Relaxed structures from a DFT study of these cases:
- tetrakis(dimethylamido)hafnium adsorbed on a full inhibitor layer of chlorotrimethylsilane (bound by SiMe3Cl + H* → SiC3H9* + HCl; 2.5 per nm²) on amorphous HfO2 with 6.7 OH per nm²
- the reaction Hf(NMe2)4 → HfC8H24N4(H)* (in which the surface's O-H bond parts, with what it took from the surface in brackets; Hf(NMe2)4 = tetrakis(dimethylamido)hafnium) at a full inhibitor layer of chlorotrimethylsilane (bound by SiMe3Cl + H* → SiC3H9* + HCl; 2.5 per nm²) on amorphous HfO2 with 6.7 OH per nm²
- the reaction O-H* + Hf(NMe2)4 → O-Hf(NMe2)3* + HNMe2 (Hf(NMe2)4 = tetrakis(dimethylamido)hafnium) at a full inhibitor layer of chlorotrimethylsilane (bound by SiMe3Cl + H* → SiC3H9* + HCl; 2.5 per nm²) on amorphous HfO2 with 6.7 OH per nm²
- the reaction O-[C3H9Si]* + Hf(NMe2)4 → O-Hf(NMe2)3* + [C3H9Si]NMe2 (Hf(NMe2)4 = tetrakis(dimethylamido)hafnium) at a full inhibitor layer of chlorotrimethylsilane (bound by SiMe3Cl + H* → SiC3H9* + HCl; 2.5 per nm²) on amorphous HfO2 with 6.7 OH per nm²
- tetrakis(dimethylamido)hafnium adsorbed on a full inhibitor layer of chlorotrimethylsilane (bound by SiMe3Cl + H* → SiC3H9* + HCl; 2.5 per nm²), less one molecule per cell, on amorphous HfO2 with 6.7 OH per nm²
- the reaction O-H* + Hf(NMe2)4 → O-Hf(NMe2)3* + HNMe2 (Hf(NMe2)4 = tetrakis(dimethylamido)hafnium) at a full inhibitor layer of chlorotrimethylsilane (bound by SiMe3Cl + H* → SiC3H9* + HCl; 2.5 per nm²), less one molecule per cell, on amorphous HfO2 with 6.7 OH per nm²
- the reaction Hf(NMe2)4 → HfC8H24N4(H)* (in which the surface's O-H bond parts, with what it took from the surface in brackets; Hf(NMe2)4 = tetrakis(dimethylamido)hafnium) at a full inhibitor layer of chlorotrimethylsilane (bound by SiMe3Cl + H* → SiC3H9* + HCl; 2.5 per nm²), less one molecule per cell, on amorphous HfO2 with 6.7 OH per nm²
- the reaction O-[C3H9Si]* + Hf(NMe2)4 → O-Hf(NMe2)3* + [C3H9Si]NMe2 (Hf(NMe2)4 = tetrakis(dimethylamido)hafnium) at a full inhibitor layer of chlorotrimethylsilane (bound by SiMe3Cl + H* → SiC3H9* + HCl; 2.5 per nm²), less one molecule per cell, on amorphous HfO2 with 6.7 OH per nm²

They can include metastable forms and reference structures, such as a clean host or a free molecule. Learned potentials proposed many of the starting structures, and made any amorphous part.

A slab (C17H62Hf29N4O63Si3), relaxed in r2SCAN+rVV10 with the first 49 atoms held:
178
Lattice="11.0452 0 0 -0.3012 10.8186 0 0 0 32.5" pbc="T T F"
H 3.936 6.808 6
O 4.147 7.473 6.655
H 0.503 1.544 7.021
H 2.618 3.776 7.005
O 1.034 0.885 7.479
O 1.971 3.436 7.627
H 6.892 8.544 7.691
O 1.544 9.102 7.869
O 9.528 8.735 8.066
Hf 3.057 7.979 8.209
H 4.377 10.627 8.22
O 2.018 6.307 8.3
O 4.565 9.685 8.312
O 6.901 8.257 8.61
Hf -0.088 9.996 8.559
O 10.165 4.413 8.75
Hf 2.333 1.742 8.914
O 4.261 1.958 8.916
Hf 1.026 4.792 8.981
H 6.879 6.044 8.958
O 9.872 0.572 9.287
O 6.962 5.309 9.578
O 7.571 2.533 9.751
Hf 8.725 8.243 9.782
O 1.72 0.124 9.932
Hf 5.617 9.168 10.042
O 1.548 3.061 10.13
Hf 8.717 4.309 10.109
O 3.958 7.954 10.117
Hf 5.618 2.347 10.356
O 9.403 6.454 10.389
O 10.53 9.066 10.431
O 5.564 0.263 10.567
Hf 8.797 1.012 10.78
O 7.66 9.826 10.836
O 0.983 5.385 10.872
O 5.046 4.194 10.951
O 6.887 7.56 10.973
O 9.74 2.813 11.216
Hf 6.206 5.764 11.69
O 1.466 8.172 11.661
Hf 0.733 10.249 11.7
Hf -0.152 6.857 11.828
Hf 0.517 3.438 11.92
O 7.726 4.499 11.956
O 4.279 2.079 12.061
O 6.846 1.814 12.203
Hf 3.387 7.977 12.179
O 5.192 9.052 12.168
O 9.967 0.185 12.252
O 0.994 1.508 12.36
O 4.139 6.118 12.373
Hf 5.194 0.313 12.638
O 10.302 5.042 12.613
O 2.776 10.189 12.56
Hf 4.024 3.934 12.775
O 9.378 8.103 12.77
Hf 7.355 8.694 12.768
O 2.065 4.084 13.244
O 5.784 4.331 13.547
O 6.706 6.894 13.457
O 6.67 10.467 13.534
Hf 7.457 3.171 13.598
O 0.421 9.902 13.73
O 0.369 6.928 13.918
Hf 10.725 1.046 13.985
O 8.806 1.716 14.299
O -0.085 3.133 14.255
O 3.003 8.128 14.253
O 4.425 0.191 14.514
Hf 10.308 5.171 14.589
Hf 10.072 8.584 14.722
Hf 2.253 10.128 14.721
O 3.832 3.007 14.834
O 8.34 4.668 14.803
O 7.923 8.758 14.836
O 1.542 1.195 15.042
O 6.453 1.953 14.97
Hf 7.854 0.154 15.206
Hf 1.843 3.216 15.168
H 5.572 4.811 15.159
Hf 7.381 6.546 15.358
O 9.58 10.525 15.386
Hf 1.902 6.981 15.484
O 9.475 6.811 15.604
O 0.973 5.073 15.699
O 0.982 8.685 15.914
Hf 4.805 1.576 15.954
O 5.792 5.305 15.977
O 3.394 0.03 16.645
O 3.261 6.326 16.721
O 6.521 0.254 16.826
H 7.937 3.729 16.914
O 6.904 7.481 17.001
H 10.694 1.835 17.188
O 2.526 3.306 17.176
H 2.821 0.074 17.415
H 0.766 0.499 17.372
H 4.733 8.631 17.538
O 5.096 2.89 17.574
Hf 4.294 4.92 17.702
H 6.515 6.931 17.703
H 6.029 2.927 17.833
H 8.392 8.977 17.777
C 0.4 1.402 17.86
C 8.128 3.496 17.964
H 9.213 3.464 18.1
H 7.785 2.475 18.161
H 9.099 6.484 18.234
H 1.077 8.32 18.225
Si 6.36 10.333 18.335
H 8.797 10.632 18.321
Si 1.657 2.664 18.457
H 1.251 6.559 18.479
C 4.976 9.099 18.491
C 8.133 9.774 18.474
H 0.109 4.571 18.56
O 6.026 5.409 18.628
H 10.899 1.097 18.76
H 4.097 9.633 18.864
C 1.131 7.523 18.974
Si 7.462 4.815 19.148
H 3.383 1.004 19.177
C 8.751 6.16 19.218
H 5.229 8.318 19.211
C 0.589 3.93 19.304
H 3.078 7.859 19.313
O 3.433 5.145 19.423
H 0.191 7.526 19.522
H 8.328 9.405 19.485
H 5.583 1.414 19.603
C 2.825 1.823 19.636
C 6.426 0.736 19.733
H 8.387 7.043 19.747
H 9.605 5.769 19.773
H 7.317 1.332 19.934
H 10.844 3.435 19.877
N 2.254 7.737 19.9
H 3.553 2.537 20.026
H 1.147 4.572 19.98
H 1.73 9.802 19.974
H 2.275 1.41 20.485
H 6.225 0.153 20.64
H 6.204 6.876 20.563
C 2.054 8.99 20.638
C 7.307 4.065 20.847
H 6.39 3.483 20.96
H 0.119 6.309 20.984
H 8.159 3.414 21.063
H 2.982 9.277 21.129
H 6.294 8.521 21.219
Hf 3.327 5.928 21.28
H 1.288 8.837 21.4
C 6.032 7.477 21.458
H 7.29 4.842 21.613
N 4.663 7.353 21.896
H 2.422 3.23 22.056
C 0.231 6.241 22.061
H 6.745 7.146 22.232
H 10.655 5.393 22.399
N 1.613 6.069 22.432
H 3.88 2.31 22.468
N 4.101 4.426 22.476
H 10.831 7.148 22.505
C 3.315 3.231 22.688
H 4.645 9.217 22.901
C 4.431 8.152 23.084
H 5.747 5.407 23.328
H 5.844 3.639 23.392
H 3.392 8.073 23.412
C 5.157 4.498 23.456
H 2.973 3.156 23.734
C 1.702 5.891 23.87
H 5.076 7.836 23.919
H 1.119 5.021 24.211
H 2.735 5.749 24.19
H 1.302 6.769 24.402
H 4.755 4.499 24.485

A slab (C15H55Hf29N3O63Si3), relaxed in r2SCAN+rVV10 with the first 49 atoms held:
168
Lattice="11.0452 0 0 -0.3012 10.8186 0 0 0 32.5" pbc="T T F"
H 3.936 6.808 6
O 4.147 7.473 6.655
H 0.503 1.544 7.021
H 2.618 3.776 7.005
O 1.034 0.885 7.479
O 1.971 3.436 7.627
H 6.892 8.544 7.691
O 1.544 9.102 7.869
O 9.528 8.735 8.066
Hf 3.057 7.979 8.209
H 4.377 10.627 8.22
O 2.018 6.307 8.3
O 4.565 9.685 8.312
O 6.901 8.257 8.61
Hf -0.088 9.996 8.559
O 10.165 4.413 8.75
Hf 2.333 1.742 8.914
O 4.261 1.958 8.916
Hf 1.026 4.792 8.981
H 6.879 6.044 8.958
O 9.872 0.572 9.287
O 6.962 5.309 9.578
O 7.571 2.533 9.751
Hf 8.725 8.243 9.782
O 1.72 0.124 9.932
Hf 5.617 9.168 10.042
O 1.548 3.061 10.13
Hf 8.717 4.309 10.109
O 3.958 7.954 10.117
Hf 5.618 2.347 10.356
O 9.403 6.454 10.389
O 10.53 9.066 10.431
O 5.564 0.263 10.567
Hf 8.797 1.012 10.78
O 7.66 9.826 10.836
O 0.983 5.385 10.872
O 5.046 4.194 10.951
O 6.887 7.56 10.973
O 9.74 2.813 11.216
Hf 6.206 5.764 11.69
O 1.466 8.172 11.661
Hf 0.733 10.249 11.7
Hf -0.152 6.857 11.828
Hf 0.517 3.438 11.92
O 7.726 4.499 11.956
O 4.279 2.079 12.061
O 6.846 1.814 12.203
Hf 3.387 7.977 12.179
O 5.192 9.052 12.168
O 9.966 0.184 12.25
O 0.994 1.505 12.356
O 4.141 6.118 12.375
Hf 5.188 0.308 12.638
O 10.291 5.041 12.599
O 2.778 10.194 12.559
Hf 4.03 3.933 12.773
O 9.375 8.11 12.776
Hf 7.35 8.679 12.776
O 2.072 4.085 13.234
O 6.717 6.88 13.46
O 6.67 10.458 13.542
Hf 7.458 3.17 13.604
O 5.785 4.327 13.56
O 0.419 9.904 13.73
O 0.376 6.924 13.892
Hf 10.719 1.044 13.98
O -0.084 3.129 14.217
O 2.996 8.141 14.248
O 8.804 1.714 14.305
O 4.419 0.193 14.517
Hf 10.309 5.161 14.571
Hf 10.073 8.591 14.724
Hf 2.246 10.136 14.728
O 3.836 2.999 14.83
O 8.345 4.657 14.838
O 7.908 8.733 14.862
O 1.538 1.194 15.036
O 6.466 1.946 14.988
Hf 1.847 3.215 15.142
H 5.564 4.888 15.13
Hf 7.839 0.154 15.214
Hf 7.433 6.55 15.385
O 9.564 10.52 15.385
Hf 1.874 6.988 15.452
O 9.518 6.806 15.583
O 0.97 5.065 15.664
O 0.966 8.687 15.911
Hf 4.807 1.57 15.961
O 5.779 5.361 15.966
O 3.377 0.061 16.659
O 3.243 6.328 16.661
O 6.461 0.203 16.81
H 10.548 2.276 16.881
O 2.556 3.408 17.142
O 7.147 7.348 17.133
H 0.535 0.913 17.336
H 4.727 8.455 17.251
H 2.821 0.074 17.444
O 5.105 2.916 17.555
H 8.353 3.847 17.595
Hf 4.296 4.941 17.612
C 0.146 1.874 17.675
H 6.678 6.791 17.784
H 6.023 2.955 17.858
H 8.351 9.164 17.936
H 10.588 4.692 18.191
Si 1.424 3.088 18.338
H 1.681 7.605 18.323
C 4.877 8.846 18.257
Si 6.123 10.229 18.304
H 10.517 1.678 18.515
H 7.61 2.517 18.493
C 8.093 3.494 18.599
O 5.969 5.445 18.634
H 1.039 5.519 18.575
H 3.915 9.194 18.641
C 7.9 9.814 18.687
C 0.459 4.622 18.78
H 8.485 10.735 18.782
H 0.045 8.048 18.869
H 5.203 8.013 18.882
H 1.369 9.221 18.952
H 9.026 3.291 19.128
H 8.851 6.552 19.083
C 1.12 8.153 19.084
O 3.399 5.208 19.341
H 4.912 1.093 19.4
H 2.56 1.214 19.497
C 5.842 0.577 19.646
Si 7.152 4.817 19.567
H 7.97 9.283 19.641
C 2.236 2.223 19.773
H 0.178 4.63 19.836
H 6.58 1.328 19.928
C 8.407 6.132 19.99
H 3.099 2.768 20.154
N 1.473 7.685 20.401
H 5.344 10.788 20.536
H 1.516 2.116 20.589
H 9.211 5.708 20.595
H 7.964 6.954 20.554
H 5.676 7.124 20.668
H 5.678 3.289 20.84
Hf 2.733 6.164 20.901
C 6.421 4.047 21.104
H -0.181 8.55 21.396
C 0.918 8.528 21.44
H 1.275 9.567 21.358
H 7.185 3.563 21.718
H 5.917 4.796 21.719
C 5.463 7.442 21.691
H 5.506 8.544 21.719
H 10.858 5.85 22.119
N 4.185 6.933 22.127
N 1.706 4.963 22.19
H 10.824 4.087 22.313
H 6.284 7.073 22.325
H 1.2 8.163 22.434
H 3.487 3.903 22.564
C 0.322 5.008 22.591
H 2.019 2.931 22.729
C 2.443 3.933 22.894
C 3.94 7.261 23.517
H 0.217 5.119 23.681
H 3.919 8.35 23.686
H 2.983 6.852 23.848
H 2.45 4.11 23.981
H 4.724 6.848 24.169

A slab (C9H38Hf28O63Si3), relaxed in r2SCAN+rVV10 with the first 49 atoms held:
141
Lattice="11.0452 0 0 -0.3012 10.8186 0 0 0 30" pbc="T T F"
H 3.936 6.808 6
O 4.147 7.473 6.655
H 0.503 1.544 7.021
H 2.618 3.776 7.005
O 1.034 0.885 7.479
O 1.971 3.436 7.627
H 6.892 8.544 7.691
O 1.544 9.102 7.87
O 9.528 8.735 8.066
Hf 3.057 7.979 8.209
H 4.377 10.627 8.22
O 2.018 6.307 8.3
O 4.565 9.685 8.312
O 6.901 8.257 8.61
Hf -0.088 9.996 8.559
O 10.165 4.413 8.75
Hf 2.333 1.742 8.914
O 4.261 1.958 8.916
Hf 1.026 4.792 8.981
H 6.879 6.044 8.958
O 9.872 0.572 9.287
O 6.962 5.309 9.578
O 7.571 2.533 9.751
Hf 8.725 8.243 9.782
O 1.72 0.124 9.932
Hf 5.617 9.168 10.042
O 1.548 3.061 10.13
Hf 8.717 4.309 10.109
O 3.958 7.954 10.117
Hf 5.618 2.347 10.356
O 9.403 6.454 10.389
O 10.53 9.066 10.431
O 5.564 0.263 10.567
Hf 8.797 1.012 10.78
O 7.66 9.826 10.836
O 0.983 5.385 10.872
O 5.046 4.194 10.951
O 6.887 7.56 10.973
O 9.74 2.813 11.216
Hf 6.206 5.764 11.69
O 1.466 8.172 11.661
Hf 0.733 10.249 11.7
Hf -0.152 6.857 11.828
Hf 0.517 3.438 11.92
O 7.726 4.499 11.956
O 4.279 2.079 12.061
O 6.846 1.814 12.203
Hf 3.387 7.977 12.179
O 5.192 9.052 12.168
O 9.963 0.181 12.263
O 0.994 1.492 12.35
O 4.172 6.122 12.345
Hf 5.179 0.305 12.643
O 10.288 5.047 12.596
O 2.785 10.194 12.567
Hf 4.037 3.957 12.808
O 9.403 8.102 12.798
Hf 7.381 8.694 12.753
O 2.069 4.002 13.153
O 6.739 6.891 13.469
O 6.711 10.462 13.494
Hf 7.49 3.145 13.583
O 5.808 4.31 13.587
O 0.44 9.914 13.734
O 0.382 6.884 13.923
Hf 10.778 1.069 13.994
O -0.066 3.162 14.202
O 2.995 8.109 14.245
O 8.851 1.739 14.311
O 4.497 0.023 14.553
Hf 10.236 5.159 14.582
O 8.295 4.692 14.83
Hf 10.138 8.609 14.755
Hf 2.251 10.08 14.756
O 6.485 1.886 14.94
O 3.865 2.806 14.86
H 5.763 4.865 14.923
O 7.936 8.763 14.86
O 1.546 1.243 15.081
Hf 1.863 3.342 15.11
O 3.214 5.238 15.129
Hf 7.891 0.148 15.17
Hf 7.443 6.663 15.374
Hf 1.898 6.827 15.383
O 9.611 10.534 15.398
O 9.478 6.841 15.627
O 0.76 5.043 15.816
Hf 4.846 1.453 15.934
O 5.86 5.299 15.85
O 0.986 8.643 15.872
O 3.377 0 16.682
O 6.646 0.213 16.846
Hf 4.18 4.859 16.889
O 6.748 7.49 17.023
H -0.016 1.663 17.239
O 2.538 3.455 17.165
O 2.92 6.589 17.216
H 2.742 0.154 17.387
H 10.365 3.306 17.439
O 5.104 2.953 17.45
H 6.11 7.016 17.573
H 5.999 3.038 17.796
C 10.952 2.518 17.92
H 8.334 8.781 17.931
H 3.033 7.125 18.005
H 7.63 4.13 18.054
H 9.116 10.373 18.112
Si 6.669 10.569 18.422
Si 1.586 3.113 18.487
O 5.015 5.674 18.535
C 8.326 9.716 18.491
H 8.253 5.683 18.557
H 5.075 8.67 18.58
H 10.389 2.18 18.796
C 7.73 4.792 18.92
H 0.92 5.44 18.944
H 4.303 10.22 18.929
H 7.909 1.969 19.022
C 5.208 9.628 19.084
H 1.989 0.756 19.227
H 3.476 1.717 19.318
C 7.167 1.295 19.456
C 2.396 1.74 19.478
C 1.42 4.655 19.516
H 8.574 9.49 19.533
H 6.237 1.845 19.592
H 8.384 4.296 19.642
Si 6.114 5.346 19.709
H 2.395 5.035 19.835
H 6.983 7.636 20.085
H 5.313 9.45 20.156
H 4.874 3.272 20.349
H 0.832 4.458 20.416
H 7.526 1.023 20.454
H 2.225 1.881 20.548
C 6.536 6.862 20.71
C 5.363 4.091 20.878
H 5.659 7.282 21.207
H 4.601 4.583 21.489
H 7.263 6.597 21.484
H 6.104 3.661 21.556

A slab (C17H62Hf29N4O63Si3), relaxed in r2SCAN+rVV10 with the first 49 atoms held:
178
Lattice="11.0452 0 0 -0.3012 10.8186 0 0 0 32.5" pbc="T T F"
H 3.936 6.808 6
O 4.147 7.473 6.655
H 0.503 1.544 7.021
H 2.618 3.776 7.005
O 1.034 0.885 7.479
O 1.971 3.436 7.627
H 6.892 8.544 7.691
O 1.544 9.102 7.869
O 9.528 8.735 8.066
Hf 3.057 7.979 8.209
H 4.377 10.627 8.22
O 2.018 6.307 8.3
O 4.565 9.685 8.312
O 6.901 8.257 8.61
Hf -0.088 9.996 8.559
O 10.165 4.413 8.75
Hf 2.333 1.742 8.914
O 4.261 1.958 8.916
Hf 1.026 4.792 8.981
H 6.879 6.044 8.958
O 9.872 0.572 9.287
O 6.962 5.309 9.578
O 7.571 2.533 9.751
Hf 8.725 8.243 9.782
O 1.72 0.124 9.932
Hf 5.617 9.168 10.042
O 1.548 3.061 10.13
Hf 8.717 4.309 10.109
O 3.958 7.954 10.117
Hf 5.618 2.347 10.356
O 9.403 6.454 10.389
O 10.53 9.066 10.431
O 5.564 0.263 10.567
Hf 8.797 1.012 10.78
O 7.66 9.826 10.836
O 0.983 5.385 10.872
O 5.046 4.194 10.951
O 6.887 7.56 10.973
O 9.74 2.813 11.216
Hf 6.206 5.764 11.69
O 1.466 8.172 11.661
Hf 0.733 10.249 11.7
Hf -0.152 6.857 11.828
Hf 0.517 3.438 11.92
O 7.726 4.499 11.956
O 4.279 2.079 12.061
O 6.846 1.814 12.203
Hf 3.387 7.977 12.179
O 5.192 9.052 12.168
O 9.968 0.18 12.263
O 4.181 6.13 12.344
O 1.002 1.491 12.353
Hf 5.184 0.311 12.646
O 10.279 5.045 12.597
O 2.788 10.193 12.582
Hf 7.38 8.688 12.747
Hf 4.04 3.959 12.819
O 9.405 8.105 12.792
O 2.061 4.024 13.127
O 6.749 6.888 13.476
O 6.727 10.466 13.466
Hf 7.478 3.166 13.582
O 5.805 4.324 13.617
O 0.45 9.912 13.728
O 0.372 6.878 13.935
Hf 10.781 1.068 13.99
O -0.064 3.163 14.191
O 8.855 1.756 14.319
O 3.008 8.095 14.26
Hf 10.237 5.173 14.583
O 4.236 10.788 14.57
O 3.823 2.723 14.72
Hf 10.156 8.599 14.737
Hf 2.273 10.058 14.733
O 6.478 1.88 14.913
O 8.284 4.718 14.857
O 7.933 8.761 14.858
H 5.682 4.972 15.011
Hf 7.895 0.155 15.139
O 1.535 1.235 15.085
Hf 1.866 3.336 15.066
O 3.234 5.167 15.097
Hf 7.445 6.697 15.393
Hf 1.956 6.781 15.444
O 9.612 10.528 15.389
O 9.487 6.853 15.656
O 0.756 5.009 15.824
Hf 4.814 1.5 15.883
O 5.788 5.441 15.905
O 0.987 8.648 15.864
O 3.357 0.087 16.697
O 6.719 0.247 16.85
Hf 4.077 4.992 16.979
O 2.57 3.393 17.148
O 6.851 7.527 17.111
H 2.621 0.444 17.203
H 10.63 2.212 17.23
O 5.144 3.027 17.336
O 2.815 6.543 17.258
H 0.596 0.801 17.427
H 6.083 3.238 17.406
H 6.136 7.113 17.608
H -0.081 7.392 17.763
H 1.539 9.289 17.829
C 0.288 1.726 17.916
H 9.21 10.186 17.866
H 8.193 8.793 18.283
Si 7.203 0.076 18.417
H 8.443 2.214 18.427
Si 1.645 2.903 18.427
H 7.907 4.581 18.357
H 0.158 4.804 18.382
C 8.423 9.83 18.539
O 5.003 5.524 18.717
H 1.979 7.181 18.726
H 10.763 1.465 18.816
H 8.215 6.237 18.844
C -0.045 7.522 18.846
C 1.723 9.174 18.899
H 5.13 9.275 18.965
C 7.695 1.754 19.079
H 6.847 2.432 19.149
H 10.37 8.367 19.111
H 2.779 9.343 19.107
C 0.801 4.384 19.157
C 7.858 5.269 19.204
H 3.137 1.131 19.338
H 10.615 6.618 19.316
N 1.348 7.793 19.299
H 4.945 0.114 19.357
H 1.526 5.147 19.442
H 1.103 9.894 19.446
C 5.471 10.22 19.395
H 8.819 9.891 19.559
C 2.749 2.088 19.693
H 3.608 2.722 19.921
Si 6.119 5.458 19.89
H 0.19 4.134 20.029
H 8.55 4.892 19.965
H 8.137 1.681 20.078
H 6.567 7.856 20.314
H 5.732 10.053 20.443
H 2.199 1.906 20.622
H 5.666 3.094 20.646
C 6.081 7.054 20.874
C 5.781 4.071 21.116
H 5.053 7.375 21.065
H 8.704 8.376 21.127
H 3.182 5.882 21.417
H 9.637 6.91 21.404
H 2.089 10.497 21.376
H 2.387 4.316 21.49
Hf 1.268 7.76 21.53
H 4.88 4.262 21.702
H 3.816 10.492 21.697
H 6.616 3.997 21.821
H 6.589 6.953 21.838
C 9.403 7.897 21.821
H 9.65 10.572 21.881
C 2.524 5.255 22.039
N 10.606 8.695 22.013
C 2.844 10.199 22.109
N 1.259 5.918 22.304
N 2.782 8.771 22.376
H 0.103 4.165 22.487
C 10.3 10 22.559
H 0.166 10.575 22.724
H 8.878 7.734 22.772
H 3.07 5.035 22.967
C 0.342 5.083 23.042
H 4.779 8.637 23.046
H 2.667 10.785 23.022
H 10.457 5.615 23.243
C 3.763 8.374 23.366
H 3.731 7.297 23.534
H 9.776 9.916 23.521
H 0.772 4.778 24.006
H 3.574 8.876 24.326

A slab (C17H62Hf29N4O63Si3), relaxed in r2SCAN+rVV10 with the first 49 atoms held:
178
Lattice="11.0452 0 0 -0.3012 10.8186 0 0 0 32.5" pbc="T T F"
H 3.936 6.808 6
O 4.147 7.473 6.655
H 0.503 1.544 7.021
H 2.618 3.776 7.005
O 1.034 0.885 7.479
O 1.971 3.436 7.627
H 6.892 8.544 7.691
O 1.544 9.102 7.869
O 9.528 8.735 8.066
Hf 3.057 7.979 8.209
H 4.377 10.627 8.22
O 2.018 6.307 8.3
O 4.565 9.685 8.312
O 6.901 8.257 8.61
Hf -0.088 9.996 8.559
O 10.165 4.413 8.75
Hf 2.333 1.742 8.914
O 4.261 1.958 8.916
Hf 1.026 4.792 8.981
H 6.879 6.044 8.958
O 9.872 0.572 9.287
O 6.962 5.309 9.578
O 7.571 2.533 9.751
Hf 8.725 8.243 9.782
O 1.72 0.124 9.932
Hf 5.617 9.168 10.042
O 1.548 3.061 10.13
Hf 8.717 4.309 10.109
O 3.958 7.954 10.117
Hf 5.618 2.347 10.356
O 9.403 6.454 10.389
O 10.53 9.066 10.431
O 5.564 0.263 10.567
Hf 8.797 1.012 10.78
O 7.66 9.826 10.836
O 0.983 5.385 10.872
O 5.046 4.194 10.951
O 6.887 7.56 10.973
O 9.74 2.813 11.216
Hf 6.206 5.764 11.69
O 1.466 8.172 11.661
Hf 0.733 10.249 11.7
Hf -0.152 6.857 11.828
Hf 0.517 3.438 11.92
O 7.726 4.499 11.956
O 4.279 2.079 12.061
O 6.846 1.814 12.203
Hf 3.387 7.977 12.179
O 5.192 9.052 12.168
O 9.969 0.18 12.262
O 4.179 6.13 12.344
O 1.002 1.492 12.359
Hf 5.181 0.309 12.641
O 10.279 5.044 12.59
O 2.786 10.192 12.577
Hf 4.038 3.96 12.816
O 9.402 8.103 12.795
Hf 7.378 8.687 12.75
O 2.06 4.03 13.129
O 6.745 6.887 13.464
O 6.726 10.468 13.48
Hf 7.481 3.164 13.582
O 5.805 4.319 13.609
O 0.449 9.914 13.732
O 0.381 6.88 13.927
Hf 10.777 1.067 13.996
O -0.064 3.165 14.194
O 8.852 1.749 14.318
O 3.009 8.101 14.265
Hf 10.251 5.174 14.574
O 4.225 10.798 14.56
O 3.826 2.731 14.728
Hf 10.155 8.598 14.738
Hf 2.271 10.056 14.732
O 8.295 4.719 14.839
O 7.924 8.749 14.865
O 6.497 1.895 14.951
H 5.664 4.992 14.976
O 1.526 1.238 15.099
Hf 1.869 3.341 15.069
O 3.24 5.176 15.101
Hf 7.883 0.155 15.156
Hf 7.466 6.669 15.376
O 9.602 10.523 15.396
Hf 1.96 6.785 15.457
O 9.505 6.848 15.649
O 0.762 5.025 15.82
Hf 4.816 1.493 15.886
O 5.78 5.454 15.872
O 0.981 8.641 15.871
O 3.335 0.097 16.694
O 6.589 0.167 16.81
Hf 4.096 5.006 16.977
H 2.576 0.503 17.123
O 2.526 3.446 17.14
H 10.514 2.463 17.194
O 6.99 7.411 17.157
O 2.852 6.561 17.269
H 0.394 0.985 17.407
O 5.04 2.99 17.386
H 6.249 7.027 17.641
H 5.951 3.11 17.676
H 7.663 3.689 17.676
H 1.036 9.551 17.817
C 0.134 1.931 17.885
H 10.713 7.519 17.928
H 4.687 8.751 17.869
H 8.439 5.216 17.995
H 8.434 8.948 17.988
H 8.94 10.637 18.254
Si 1.563 3.017 18.406
H 0.146 4.96 18.385
Si 6.474 10.412 18.352
C 7.912 4.387 18.481
H 1.881 7.454 18.63
C 8.24 9.854 18.563
O 5.194 5.526 18.652
H 10.586 1.713 18.782
C 5.159 9.153 18.768
C 1.422 9.438 18.834
H 2.477 9.7 18.833
C -0.151 7.626 19.001
H 8.632 3.886 19.135
C 0.811 4.542 19.143
H 3.031 1.199 19.278
N 1.261 8.022 19.251
H 5.551 8.309 19.337
H 7.279 1.816 19.37
H 1.568 5.293 19.369
H 10.243 8.408 19.384
H 4.384 9.627 19.373
C 6.55 1.021 19.54
H 5.554 1.46 19.454
Si 6.518 5.138 19.515
H 10.663 6.685 19.494
H 0.858 10.084 19.516
H 7.734 7.313 19.597
H 8.426 9.644 19.622
C 2.626 2.137 19.664
H 3.481 2.763 19.93
H 0.234 4.336 20.049
C 7.349 6.606 20.333
H 6.676 0.68 20.573
H 2.06 1.925 20.576
H 5.372 3.233 20.73
H 8.191 6.218 20.916
C 6.077 4.028 20.97
H 3.563 6.124 20.962
H 6.691 7.137 21.025
H 4.348 -0.001 21.148
H 2.811 4.552 21.171
H 2.304 10.706 21.344
H 6.975 3.554 21.375
Hf 1.665 8.01 21.455
H 9.127 8.615 21.645
C 3.013 5.499 21.684
H 5.645 4.636 21.768
H 10.119 7.168 21.758
H 5.453 8.927 21.808
C 3.258 10.417 21.796
N 3.355 8.974 21.933
N 1.783 6.136 22.129
C 9.925 8.14 22.228
H 10.451 0 22.268
N 0.086 8.952 22.266
H 0.696 4.362 22.46
H 3.684 5.293 22.527
H 4.713 7.495 22.544
C 4.641 8.579 22.461
H 3.63 0.106 22.769
H 1.054 0.012 22.925
C -0.165 10.247 22.858
C 1.003 5.277 22.987
H 9.539 7.941 23.238
H 0.106 5.788 23.337
H 4.808 9.011 23.458
H 1.582 4.968 23.867
H 10.473 10.146 23.873
